Relaxed structures from a DFT study of these cases:
- a single Ta adatom on bare cubic TaN(100), distorted
- a 2-atom Ta cluster on bare cubic TaN(100), distorted
- a 3-atom Ta cluster on bare cubic TaN(100), distorted
- a 4-atom Ta cluster on bare cubic TaN(100), distorted
- a 5-atom Ta cluster on bare cubic TaN(100), distorted
- a 6-atom Ta cluster on bare cubic TaN(100), distorted

They can include metastable forms and reference structures, such as a clean host or a free molecule. Learned potentials proposed many of the starting structures, and made any amorphous part.

A slab (N48Ta50, net moment 0.1 μB), relaxed in r2SCAN+rVV10 with the first 32 atoms held:
98
Lattice="12.4087 0 0 0 12.4087 0 0 0 23.4" pbc="T T F"
N 0 0 2
N 3.102 0 2
N 6.204 0 2
N 9.307 0 2
Ta 1.551 1.551 2
Ta 4.653 1.551 2
Ta 7.755 1.551 2
Ta 10.858 1.551 2
N 0 3.102 2
N 3.102 3.102 2
N 6.204 3.102 2
N 9.307 3.102 2
Ta 1.551 4.653 2
Ta 4.653 4.653 2
Ta 7.755 4.653 2
Ta 10.858 4.653 2
N 0 6.204 2
N 3.102 6.204 2
N 6.204 6.204 2
N 9.307 6.204 2
Ta 1.551 7.755 2
Ta 4.653 7.755 2
Ta 7.755 7.755 2
Ta 10.858 7.755 2
N 0 9.306 2
N 3.102 9.306 2
N 6.204 9.306 2
N 9.307 9.306 2
Ta 1.551 10.858 2
Ta 4.653 10.858 2
Ta 7.755 10.858 2
Ta 10.858 10.858 2
N 4.637 1.345 4.133
N 1.632 1.746 4.131
N 7.793 1.74 4.111
Ta 9.442 3.186 4.116
N 1.603 4.476 4.122
N 4.598 4.842 4.108
N 10.911 4.835 4.144
Ta 9.174 6.133 4.119
N 4.58 7.572 4.118
N 10.821 7.583 4.137
N 7.816 7.884 4.136
N 1.57 7.974 4.121
Ta 9.455 9.335 4.149
N 1.539 10.707 4.111
N 7.729 10.659 4.101
N 4.669 11.022 4.125
N 10.885 11.071 4.076
Ta 9.157 12.393 4.145
Ta 6.322 -0.001 4.221
Ta 0.167 0.064 4.155
N 10.796 1.431 4.156
Ta 3.324 3.084 4.16
Ta 6.054 3.1 4.222
Ta 12.344 3.098 4.246
N 7.711 4.481 4.175
Ta 0.151 6.219 4.227
Ta 2.88 6.23 4.158
Ta 6.276 6.205 4.242
Ta 3.297 9.329 4.164
Ta 6.038 9.26 4.16
Ta 12.292 9.312 4.222
Ta 2.914 12.402 4.17
Ta 7.722 1.479 6.203
Ta 10.976 1.647 6.24
Ta 10.974 4.545 6.242
Ta 1.456 4.604 6.236
Ta 4.757 4.705 6.23
Ta 7.635 7.646 6.233
Ta 10.892 7.804 6.221
N 3.119 9.317 6.248
Ta 10.837 10.767 6.18
Ta 7.767 10.925 6.192
Ta 4.796 1.583 6.277
Ta 1.411 1.664 6.311
Ta 7.641 4.749 6.258
Ta 4.797 7.639 6.304
Ta 1.409 7.723 6.277
Ta 1.321 10.825 6.346
N 3.078 12.394 6.253
N 9.338 0.04 6.426
N 12.309 0.015 6.449
N 3.14 3.113 6.387
N 9.314 3.114 6.378
N 3.069 6.194 6.379
N 9.3 6.186 6.383
N 9.274 9.254 6.428
Ta 4.873 10.884 6.362
N 6.304 9.285 6.46
N 6.291 0.016 6.635
N 6.267 3.111 6.597
N 12.349 6.189 6.6
N 12.317 9.282 6.637
N 0.013 3.124 6.913
N 6.192 6.184 6.922
Ta 3.068 9.606 8.206
Ta 3.12 12.101 8.21

A slab (N48Ta50), relaxed in RPBE with the first 32 atoms held:
98
Lattice="12.4087 0 0 0 12.4087 0 0 0 23.4" pbc="T T F"
N 0 0 2
N 3.102 0 2
N 6.204 0 2
N 9.307 0 2
Ta 1.551 1.551 2
Ta 4.653 1.551 2
Ta 7.755 1.551 2
Ta 10.858 1.551 2
N 0 3.102 2
N 3.102 3.102 2
N 6.204 3.102 2
N 9.307 3.102 2
Ta 1.551 4.653 2
Ta 4.653 4.653 2
Ta 7.755 4.653 2
Ta 10.858 4.653 2
N 0 6.204 2
N 3.102 6.204 2
N 6.204 6.204 2
N 9.307 6.204 2
Ta 1.551 7.755 2
Ta 4.653 7.755 2
Ta 7.755 7.755 2
Ta 10.858 7.755 2
N 0 9.306 2
N 3.102 9.306 2
N 6.204 9.306 2
N 9.307 9.306 2
Ta 1.551 10.858 2
Ta 4.653 10.858 2
Ta 7.755 10.858 2
Ta 10.858 10.858 2
N 7.742 10.679 4.129
N 10.872 11.036 4.129
Ta 0.142 0.038 4.209
N 4.643 1.368 4.169
N 10.813 1.42 4.175
N 1.603 1.715 4.171
N 7.783 1.723 4.166
Ta 3.28 3.088 4.206
Ta 9.434 3.153 4.175
N 1.582 4.486 4.166
N 7.724 4.494 4.185
N 4.622 4.82 4.165
N 10.889 4.812 4.186
Ta 2.925 6.218 4.206
Ta 9.179 6.154 4.175
N 4.601 7.591 4.17
N 10.83 7.583 4.166
N 1.561 7.939 4.169
N 7.8 7.886 4.175
Ta 3.263 9.326 4.205
Ta 6.062 9.268 4.208
Ta 9.444 9.314 4.201
N 1.531 10.707 4.169
N 4.673 11.007 4.169
Ta 2.942 12.388 4.205
Ta 9.168 12.401 4.201
Ta 6.314 0.004 4.259
Ta 6.083 3.096 4.275
Ta 12.337 3.098 4.272
Ta 0.122 6.21 4.275
Ta 6.276 6.208 4.272
Ta 12.299 9.302 4.259
Ta 7.723 1.529 6.3
Ta 10.947 1.643 6.312
Ta 1.47 4.622 6.326
Ta 10.955 4.589 6.329
Ta 4.734 4.684 6.326
Ta 7.658 4.718 6.329
Ta 7.666 7.663 6.311
Ta 10.891 7.777 6.3
N 3.108 9.318 6.335
Ta 10.835 10.797 6.27
Ta 7.778 10.918 6.27
N 3.095 12.397 6.335
Ta 1.421 1.648 6.393
Ta 4.773 1.611 6.369
Ta 1.432 7.695 6.368
Ta 4.783 7.659 6.393
N 9.332 0.046 6.54
N 3.126 3.113 6.502
N 9.305 3.126 6.5
N 3.078 6.193 6.502
N 9.308 6.18 6.5
N 9.281 9.26 6.54
Ta 1.349 10.845 6.452
Ta 4.855 10.871 6.453
N 12.309 0.019 6.563
N 6.304 9.287 6.563
N 6.286 0.023 6.699
N 12.328 9.284 6.698
N 6.247 3.117 6.769
N 12.367 6.19 6.769
N 0.003 3.121 6.984
N 6.201 6.185 6.984
Ta 3.108 9.595 8.338
Ta 3.097 12.122 8.338

A slab (N48Ta51), relaxed in PBEsol with the first 32 atoms held:
99
Lattice="12.4087 0 0 0 12.4087 0 0 0 23.4" pbc="T T F"
N 0 0 2
N 3.102 0 2
N 6.204 0 2
N 9.307 0 2
Ta 1.551 1.551 2
Ta 4.653 1.551 2
Ta 7.755 1.551 2
Ta 10.858 1.551 2
N 0 3.102 2
N 3.102 3.102 2
N 6.204 3.102 2
N 9.307 3.102 2
Ta 1.551 4.653 2
Ta 4.653 4.653 2
Ta 7.755 4.653 2
Ta 10.858 4.653 2
N 0 6.204 2
N 3.102 6.204 2
N 6.204 6.204 2
N 9.307 6.204 2
Ta 1.551 7.755 2
Ta 4.653 7.755 2
Ta 7.755 7.755 2
Ta 10.858 7.755 2
N 0 9.306 2
N 3.102 9.306 2
N 6.204 9.306 2
N 9.307 9.306 2
Ta 1.551 10.858 2
Ta 4.653 10.858 2
Ta 7.755 10.858 2
Ta 10.858 10.858 2
N 4.678 1.379 4.138
N 10.868 1.38 4.111
N 1.553 1.697 4.144
N 7.765 1.711 4.111
Ta 3.261 3.072 4.134
Ta 12.268 3.115 4.144
N 1.563 4.483 4.121
N 7.763 4.489 4.112
N 4.647 4.804 4.131
N 10.853 4.835 4.113
Ta 9.16 6.218 4.147
N 4.649 7.572 4.118
N 10.861 7.593 4.117
N 1.577 7.918 4.109
N 7.763 7.923 4.119
N 1.586 10.688 4.148
N 7.769 10.678 4.123
N 4.665 11.016 4.114
N 10.865 11.017 4.121
Ta 0.173 12.384 4.114
Ta 2.955 -0.001 4.151
Ta 6.07 3.105 4.183
Ta 9.445 3.107 4.171
Ta 0.141 6.207 4.182
Ta 2.965 6.185 4.172
Ta 6.327 6.196 4.186
Ta 3.264 9.306 4.156
Ta 6.086 9.293 4.193
Ta 9.454 9.306 4.186
Ta 12.299 9.318 4.179
Ta 6.342 12.397 4.177
Ta 9.181 12.395 4.18
Ta 7.781 1.536 6.202
Ta 10.781 1.612 6.248
N 3.101 3.102 6.239
Ta 7.738 4.67 6.204
Ta 10.824 4.654 6.197
Ta 1.52 7.703 6.202
Ta 7.724 7.744 6.216
Ta 4.702 7.783 6.211
Ta 10.869 7.78 6.21
Ta 7.742 10.848 6.216
N 3.122 12.395 6.238
N 12.383 12.39 6.241
Ta 1.484 4.747 6.265
Ta 4.757 4.651 6.289
Ta 4.765 10.754 6.253
Ta 10.823 10.759 6.275
Ta 4.833 1.617 6.351
Ta 1.338 1.735 6.383
N 12.302 3.213 6.424
N 3.129 6.207 6.44
N 3.12 9.263 6.437
Ta 1.486 10.705 6.375
N 6.324 3.119 6.518
N 9.284 3.135 6.535
N 9.294 6.221 6.491
N 12.4 9.209 6.532
N 9.283 9.274 6.54
N 6.238 12.396 6.498
N 9.317 12.38 6.478
N 6.211 6.212 6.589
N 12.357 6.216 6.554
N 6.252 9.277 6.627
Ta 2.92 0.199 8.206
Ta 3.042 2.822 8.214
Ta 0.3 12.403 8.222

A slab (N48Ta51), relaxed in PBEsol with the first 32 atoms held:
99
Lattice="12.4087 0 0 0 12.4087 0 0 0 23.4" pbc="T T F"
N 0 0 2
N 3.102 0 2
N 6.204 0 2
N 9.307 0 2
Ta 1.551 1.551 2
Ta 4.653 1.551 2
Ta 7.755 1.551 2
Ta 10.858 1.551 2
N 0 3.102 2
N 3.102 3.102 2
N 6.204 3.102 2
N 9.307 3.102 2
Ta 1.551 4.653 2
Ta 4.653 4.653 2
Ta 7.755 4.653 2
Ta 10.858 4.653 2
N 0 6.204 2
N 3.102 6.204 2
N 6.204 6.204 2
N 9.307 6.204 2
Ta 1.551 7.755 2
Ta 4.653 7.755 2
Ta 7.755 7.755 2
Ta 10.858 7.755 2
N 0 9.306 2
N 3.102 9.306 2
N 6.204 9.306 2
N 9.307 9.306 2
Ta 1.551 10.858 2
Ta 4.653 10.858 2
Ta 7.755 10.858 2
Ta 10.858 10.858 2
Ta 2.95 0.001 4.13
N 4.645 1.399 4.145
N 10.857 1.375 4.108
N 1.53 1.689 4.13
N 7.751 1.732 4.107
N 1.548 4.505 4.142
N 7.78 4.478 4.114
N 4.626 4.82 4.113
N 10.846 4.819 4.134
Ta 2.957 6.208 4.149
N 4.661 7.587 4.113
N 10.848 7.586 4.11
N 1.537 7.926 4.108
N 7.738 7.914 4.116
N 1.554 10.677 4.123
N 7.754 10.693 4.118
N 4.642 11.017 4.128
N 10.819 11.012 4.1
Ta 0.125 12.374 4.125
Ta 6.319 0.004 4.176
Ta 9.156 0.009 4.166
Ta 3.229 3.093 4.173
Ta 6.061 3.119 4.174
Ta 9.468 3.103 4.183
Ta 12.284 3.107 4.156
Ta 0.121 6.191 4.18
Ta 6.33 6.191 4.18
Ta 9.162 6.206 4.165
Ta 3.239 9.307 4.176
Ta 6.07 9.311 4.203
Ta 9.428 9.289 4.158
Ta 12.269 9.308 4.181
Ta 7.764 1.551 6.197
Ta 7.735 4.665 6.204
Ta 1.531 7.751 6.199
Ta 4.7 7.787 6.211
Ta 7.725 7.752 6.213
Ta 10.874 7.78 6.198
Ta 7.739 10.847 6.207
Ta 10.844 10.804 6.188
N 3.179 12.399 6.245
Ta 4.834 1.581 6.343
Ta 10.779 1.552 6.261
N 0.023 3.099 6.265
N 3.112 3.115 6.258
Ta 4.775 4.676 6.253
Ta 10.849 4.695 6.286
Ta 1.488 10.85 6.28
Ta 4.752 10.755 6.275
Ta 1.394 1.342 6.367
Ta 1.51 4.824 6.354
N 3.137 6.241 6.422
N 12.27 12.324 6.37
N 6.29 3.128 6.541
N 9.293 3.135 6.479
N 9.297 6.221 6.497
N 12.369 6.289 6.513
N 3.107 9.3 6.462
N 9.292 9.284 6.511
N 6.258 12.391 6.492
N 9.286 12.382 6.496
N 6.221 6.226 6.595
N 6.249 9.28 6.624
N 12.401 9.304 6.557
Ta 3.052 0.275 8.221
Ta 2.904 2.893 8.233
Ta 0.303 3.036 8.242

A slab (N48Ta51), relaxed in PBEsol with the first 32 atoms held:
99
Lattice="12.4087 0 0 0 12.4087 0 0 0 23.4" pbc="T T F"
N 0 0 2
N 3.102 0 2
N 6.204 0 2
N 9.307 0 2
Ta 1.551 1.551 2
Ta 4.653 1.551 2
Ta 7.755 1.551 2
Ta 10.858 1.551 2
N 0 3.102 2
N 3.102 3.102 2
N 6.204 3.102 2
N 9.307 3.102 2
Ta 1.551 4.653 2
Ta 4.653 4.653 2
Ta 7.755 4.653 2
Ta 10.858 4.653 2
N 0 6.204 2
N 3.102 6.204 2
N 6.204 6.204 2
N 9.307 6.204 2
Ta 1.551 7.755 2
Ta 4.653 7.755 2
Ta 7.755 7.755 2
Ta 10.858 7.755 2
N 0 9.306 2
N 3.102 9.306 2
N 6.204 9.306 2
N 9.307 9.306 2
Ta 1.551 10.858 2
Ta 4.653 10.858 2
Ta 7.755 10.858 2
Ta 10.858 10.858 2
Ta 9.139 0.006 4.148
N 4.645 1.369 4.119
N 10.818 1.382 4.148
N 1.548 1.707 4.12
N 7.737 1.716 4.112
Ta 9.453 3.104 4.148
Ta 12.235 3.074 4.11
N 1.546 4.48 4.107
N 7.727 4.482 4.135
N 4.637 4.816 4.108
N 10.862 4.8 4.141
Ta 0.147 6.218 4.142
Ta 9.15 6.171 4.133
N 4.641 7.595 4.113
N 10.847 7.58 4.122
N 1.561 7.944 4.112
N 7.772 7.904 4.132
Ta 3.254 9.327 4.146
N 1.547 10.698 4.118
N 7.769 10.672 4.119
N 4.654 11.027 4.121
N 10.825 11.025 4.11
Ta 0.104 0.016 4.187
Ta 3.235 3.085 4.178
Ta 6.063 3.096 4.176
Ta 2.957 6.214 4.171
Ta 6.338 6.208 4.189
Ta 6.09 9.296 4.198
Ta 9.457 9.285 4.162
Ta 12.269 9.312 4.186
Ta 2.956 12.406 4.192
Ta 6.326 12.395 4.2
Ta 7.642 1.446 6.248
Ta 4.667 1.542 6.211
N 0.028 3.088 6.234
N 9.29 3.089 6.234
Ta 4.642 4.641 6.199
Ta 1.615 4.726 6.244
N 9.302 6.21 6.237
Ta 1.581 7.758 6.194
Ta 4.686 7.779 6.203
Ta 4.697 10.847 6.215
Ta 10.908 10.808 6.201
Ta 1.544 10.891 6.209
Ta 7.705 10.886 6.208
Ta 1.584 1.452 6.275
Ta 7.581 4.715 6.343
Ta 7.634 7.753 6.284
Ta 10.943 7.849 6.266
Ta 10.931 1.404 6.372
Ta 11.067 4.838 6.375
N 0.108 6.317 6.421
N 9.291 9.31 6.42
N 9.292 12.367 6.422
N 3.092 3.081 6.463
N 6.173 3.087 6.499
N 3.124 6.238 6.512
N 6.086 6.218 6.53
N 3.12 9.325 6.479
N 0.012 12.315 6.546
N 3.128 12.38 6.541
N 0.06 9.322 6.559
N 6.205 9.319 6.607
N 6.16 12.383 6.63
Ta 12.11 3.111 8.216
Ta 9.492 3.301 8.2
Ta 9.387 5.922 8.207

A slab (N48Ta51), relaxed in PBEsol with the first 32 atoms held:
99
Lattice="12.4087 0 0 0 12.4087 0 0 0 23.4" pbc="T T F"
N 0 0 2
N 3.102 0 2
N 6.204 0 2
N 9.307 0 2
Ta 1.551 1.551 2
Ta 4.653 1.551 2
Ta 7.755 1.551 2
Ta 10.858 1.551 2
N 0 3.102 2
N 3.102 3.102 2
N 6.204 3.102 2
N 9.307 3.102 2
Ta 1.551 4.653 2
Ta 4.653 4.653 2
Ta 7.755 4.653 2
Ta 10.858 4.653 2
N 0 6.204 2
N 3.102 6.204 2
N 6.204 6.204 2
N 9.307 6.204 2
Ta 1.551 7.755 2
Ta 4.653 7.755 2
Ta 7.755 7.755 2
Ta 10.858 7.755 2
N 0 9.306 2
N 3.102 9.306 2
N 6.204 9.306 2
N 9.307 9.306 2
Ta 1.551 10.858 2
Ta 4.653 10.858 2
Ta 7.755 10.858 2
Ta 10.858 10.858 2
N 10.822 1.389 4.106
N 1.558 1.698 4.088
N 7.77 1.714 4.121
Ta 3.272 3.089 4.113
Ta 9.456 3.124 4.136
N 1.552 4.479 4.083
N 7.742 4.518 4.067
N 4.662 4.8 4.129
N 10.864 4.819 4.148
Ta 2.97 6.197 4.135
Ta 6.329 6.234 4.13
N 4.607 7.62 4.115
N 10.864 7.581 4.124
N 1.576 7.93 4.115
N 7.789 7.927 4.131
Ta 3.228 9.347 4.146
N 1.537 10.71 4.125
N 7.781 10.679 4.105
N 4.669 11.025 4.123
N 10.834 11.024 4.119
Ta 2.983 12.401 4.143
Ta 6.334 0.022 4.183
Ta 9.126 0.005 4.153
N 4.658 1.394 4.174
Ta 12.253 3.098 4.16
Ta 0.121 6.211 4.191
Ta 9.163 6.209 4.166
Ta 6.111 9.302 4.217
Ta 9.477 9.296 4.16
Ta 12.288 9.311 4.198
Ta 0.088 12.404 4.207
Ta 6.101 3.084 4.337
Ta 11.008 1.419 6.246
Ta 1.477 1.476 6.169
N 2.93 3.085 6.22
N 9.428 3.061 6.212
Ta 1.493 4.719 6.163
Ta 1.51 7.729 6.193
Ta 10.967 7.834 6.245
Ta 4.728 7.851 6.202
Ta 4.738 10.792 6.207
Ta 1.503 10.886 6.214
Ta 7.723 10.857 6.2
Ta 10.952 10.858 6.218
Ta 7.613 4.701 6.27
N 9.342 6.245 6.342
Ta 7.675 7.812 6.273
N 3.126 0.013 6.38
Ta 4.755 1.621 6.434
Ta 7.732 1.554 6.36
N 0.036 3.086 6.437
Ta 4.683 4.551 6.396
Ta 11.014 4.724 6.361
N 3.105 6.211 6.377
N 6.097 6.246 6.364
N 3.097 9.32 6.44
N 9.339 9.325 6.443
N 9.332 12.354 6.382
N 6.181 12.379 6.508
N 0.035 6.266 6.587
N 0.055 9.319 6.627
N 6.237 9.33 6.674
N 0.029 12.347 6.727
N 4.868 3.1 7.811
Ta 9.443 3.248 8.197
Ta 6.726 3.249 8.29
Ta 9.017 5.73 8.295

A slab (N48Ta51, net moment 1.6 μB), relaxed in r2SCAN+rVV10 with the first 32 atoms held:
99
Lattice="12.4087 0 0 0 12.4087 0 0 0 23.4" pbc="T T F"
N 0 0 2
N 3.102 0 2
N 6.204 0 2
N 9.307 0 2
Ta 1.551 1.551 2
Ta 4.653 1.551 2
Ta 7.755 1.551 2
Ta 10.858 1.551 2
N 0 3.102 2
N 3.102 3.102 2
N 6.204 3.102 2
N 9.307 3.102 2
Ta 1.551 4.653 2
Ta 4.653 4.653 2
Ta 7.755 4.653 2
Ta 10.858 4.653 2
N 0 6.204 2
N 3.102 6.204 2
N 6.204 6.204 2
N 9.307 6.204 2
Ta 1.551 7.755 2
Ta 4.653 7.755 2
Ta 7.755 7.755 2
Ta 10.858 7.755 2
N 0 9.306 2
N 3.102 9.306 2
N 6.204 9.306 2
N 9.307 9.306 2
Ta 1.551 10.858 2
Ta 4.653 10.858 2
Ta 7.755 10.858 2
Ta 10.858 10.858 2
Ta 9.115 0.003 4.116
N 4.616 1.363 4.124
N 10.797 1.366 4.145
N 1.545 1.739 4.093
N 7.734 1.722 4.137
Ta 12.196 3.066 4.096
N 1.514 4.463 4.091
N 7.709 4.478 4.132
N 4.656 4.839 4.11
Ta 0.16 6.229 4.149
Ta 9.152 6.162 4.12
N 4.632 7.565 4.121
N 7.792 7.915 4.146
N 1.599 7.957 4.119
Ta 3.31 9.319 4.136
Ta 9.481 9.293 4.125
N 1.59 10.684 4.136
N 10.827 11.038 4.124
N 4.617 11.053 4.113
Ta 0.112 0.018 4.215
Ta 2.909 0.015 4.202
Ta 3.257 3.1 4.165
Ta 6.044 3.093 4.203
Ta 9.452 3.109 4.162
N 10.875 4.804 4.164
Ta 2.934 6.2 4.182
Ta 6.352 6.216 4.243
N 10.848 7.579 4.155
Ta 6.087 9.294 4.204
Ta 12.297 9.313 4.238
N 7.771 10.666 4.154
Ta 6.312 12.398 4.247
Ta 4.705 1.508 6.226
N 0.047 3.111 6.222
N 9.267 3.081 6.248
Ta 1.656 4.721 6.236
Ta 4.651 4.653 6.204
N 9.339 6.22 6.224
Ta 1.534 7.787 6.202
Ta 4.694 7.771 6.21
Ta 10.954 10.751 6.221
Ta 1.495 10.857 6.229
Ta 4.73 10.882 6.218
Ta 7.655 10.935 6.244
Ta 7.607 1.422 6.29
Ta 1.554 1.45 6.28
Ta 7.628 7.684 6.335
Ta 10.975 7.88 6.304
Ta 10.941 1.443 6.399
N 3.105 3.066 6.441
Ta 7.584 4.742 6.364
Ta 11.066 4.838 6.436
N 0.105 6.3 6.434
N 3.138 9.331 6.442
N 9.302 9.315 6.367
N 9.295 12.37 6.366
N 6.182 3.099 6.524
N 3.111 6.267 6.522
N 3.105 12.366 6.511
N 6.051 6.21 6.621
N 6.232 9.305 6.606
N 12.385 12.311 6.576
N 0.08 9.317 6.747
N 6.142 12.388 6.806
Ta 12.133 3.09 8.228
Ta 9.491 3.306 8.227
Ta 9.363 5.951 8.22

A slab (N48Ta51), relaxed in RPBE with the first 32 atoms held:
99
Lattice="12.4087 0 0 0 12.4087 0 0 0 23.4" pbc="T T F"
N 0 0 2
N 3.102 0 2
N 6.204 0 2
N 9.307 0 2
Ta 1.551 1.551 2
Ta 4.653 1.551 2
Ta 7.755 1.551 2
Ta 10.858 1.551 2
N 0 3.102 2
N 3.102 3.102 2
N 6.204 3.102 2
N 9.307 3.102 2
Ta 1.551 4.653 2
Ta 4.653 4.653 2
Ta 7.755 4.653 2
Ta 10.858 4.653 2
N 0 6.204 2
N 3.102 6.204 2
N 6.204 6.204 2
N 9.307 6.204 2
Ta 1.551 7.755 2
Ta 4.653 7.755 2
Ta 7.755 7.755 2
Ta 10.858 7.755 2
N 0 9.306 2
N 3.102 9.306 2
N 6.204 9.306 2
N 9.307 9.306 2
Ta 1.551 10.858 2
Ta 4.653 10.858 2
Ta 7.755 10.858 2
Ta 10.858 10.858 2
Ta 12.243 3.074 4.14
N 1.543 4.482 4.148
N 4.65 4.814 4.148
Ta 9.145 0.005 4.175
N 4.633 1.374 4.161
N 10.819 1.39 4.202
N 1.551 1.704 4.154
N 7.743 1.71 4.181
Ta 3.241 3.086 4.225
Ta 6.072 3.089 4.237
Ta 9.441 3.108 4.196
N 7.725 4.489 4.185
N 10.868 4.795 4.194
Ta 0.138 6.218 4.193
Ta 2.968 6.212 4.233
Ta 9.158 6.172 4.165
N 4.649 7.593 4.16
N 10.846 7.589 4.174
N 1.567 7.941 4.165
N 7.775 7.899 4.188
Ta 3.262 9.32 4.191
Ta 9.449 9.288 4.197
N 1.56 10.7 4.178
N 7.765 10.683 4.175
N 4.642 11.021 4.165
N 10.829 11.021 4.161
Ta 0.1 0.018 4.264
Ta 6.339 6.212 4.272
Ta 6.095 9.294 4.26
Ta 12.286 9.313 4.265
Ta 2.955 12.405 4.269
Ta 6.308 12.4 4.265
Ta 4.685 1.496 6.314
N 0.042 3.085 6.309
N 9.297 3.09 6.326
Ta 1.641 4.722 6.343
Ta 4.643 4.665 6.29
N 9.333 6.213 6.309
Ta 1.575 7.77 6.29
Ta 4.677 7.765 6.304
Ta 10.934 10.786 6.303
Ta 1.536 10.864 6.321
Ta 4.712 10.889 6.322
Ta 7.671 10.907 6.315
Ta 1.584 1.442 6.39
Ta 7.616 1.429 6.373
Ta 7.646 7.726 6.42
Ta 10.956 7.865 6.378
Ta 10.939 1.413 6.488
Ta 7.595 4.732 6.456
Ta 11.053 4.813 6.495
N 0.104 6.302 6.516
N 9.288 9.317 6.491
N 9.296 12.367 6.491
N 3.111 3.071 6.552
N 6.177 3.093 6.609
N 3.136 9.327 6.596
N 3.114 6.242 6.683
N 6.078 6.219 6.718
N 6.209 9.309 6.731
N 0.01 12.308 6.7
N 3.115 12.372 6.703
N 0.069 9.31 6.8
N 6.168 12.381 6.933
Ta 9.492 3.29 8.342
Ta 9.373 5.955 8.342
Ta 12.154 3.105 8.351

A slab (N48Ta52), relaxed in PBEsol with the first 32 atoms held:
100
Lattice="12.4087 0 0 0 12.4087 0 0 0 23.4" pbc="T T F"
N 0 0 2
N 3.102 0 2
N 6.204 0 2
N 9.307 0 2
Ta 1.551 1.551 2
Ta 4.653 1.551 2
Ta 7.755 1.551 2
Ta 10.858 1.551 2
N 0 3.102 2
N 3.102 3.102 2
N 6.204 3.102 2
N 9.307 3.102 2
Ta 1.551 4.653 2
Ta 4.653 4.653 2
Ta 7.755 4.653 2
Ta 10.858 4.653 2
N 0 6.204 2
N 3.102 6.204 2
N 6.204 6.204 2
N 9.307 6.204 2
Ta 1.551 7.755 2
Ta 4.653 7.755 2
Ta 7.755 7.755 2
Ta 10.858 7.755 2
N 0 9.306 2
N 3.102 9.306 2
N 6.204 9.306 2
N 9.307 9.306 2
Ta 1.551 10.858 2
Ta 4.653 10.858 2
Ta 7.755 10.858 2
Ta 10.858 10.858 2
N 4.671 1.375 4.14
N 10.887 1.391 4.126
N 1.538 1.708 4.066
N 7.766 1.712 4.117
Ta 3.265 3.086 4.115
N 1.572 4.481 4.138
N 7.762 4.482 4.113
N 4.647 4.805 4.12
N 10.843 4.831 4.121
N 4.646 7.573 4.113
N 10.857 7.587 4.12
N 1.572 7.917 4.114
N 7.754 7.925 4.121
N 1.576 10.678 4.137
N 7.764 10.685 4.122
N 4.662 11.023 4.125
N 10.867 11.011 4.108
Ta 0.167 12.38 4.087
Ta 2.969 12.393 4.139
Ta 6.069 3.093 4.201
Ta 9.452 3.108 4.191
Ta 12.27 3.126 4.17
Ta 0.126 6.195 4.195
Ta 2.949 6.184 4.157
Ta 6.336 6.198 4.177
Ta 9.159 6.213 4.155
Ta 3.254 9.305 4.17
Ta 6.077 9.302 4.203
Ta 9.443 9.294 4.185
Ta 12.293 9.316 4.202
Ta 6.348 12.403 4.188
Ta 9.193 12.407 4.181
Ta 1.569 1.523 6.232
Ta 7.761 1.552 6.211
N 3.103 3.136 6.222
Ta 7.745 4.653 6.204
Ta 10.816 4.654 6.238
Ta 1.508 7.72 6.208
Ta 7.726 7.747 6.209
Ta 4.686 7.784 6.205
Ta 10.877 7.779 6.214
Ta 7.752 10.848 6.214
N 12.36 12.389 6.209
Ta 4.798 1.577 6.313
Ta 10.724 1.604 6.298
Ta 4.778 4.661 6.27
Ta 1.48 4.784 6.305
Ta 1.549 10.738 6.332
Ta 10.771 10.746 6.258
Ta 4.749 10.755 6.251
N 3.163 12.364 6.34
N 12.391 3.099 6.395
N 3.122 6.219 6.411
N 6.282 3.11 6.548
N 9.26 3.14 6.532
N 9.291 6.22 6.488
N 12.345 6.233 6.541
N 3.118 9.263 6.472
N 12.4 9.276 6.537
N 6.226 12.389 6.511
N 9.29 12.383 6.48
N 6.214 6.214 6.564
N 6.246 9.279 6.613
N 9.275 9.26 6.555
Ta 0.103 0.016 8.212
Ta 3.031 2.999 8.222
Ta 2.715 0.369 8.344
Ta 0.445 2.618 8.386
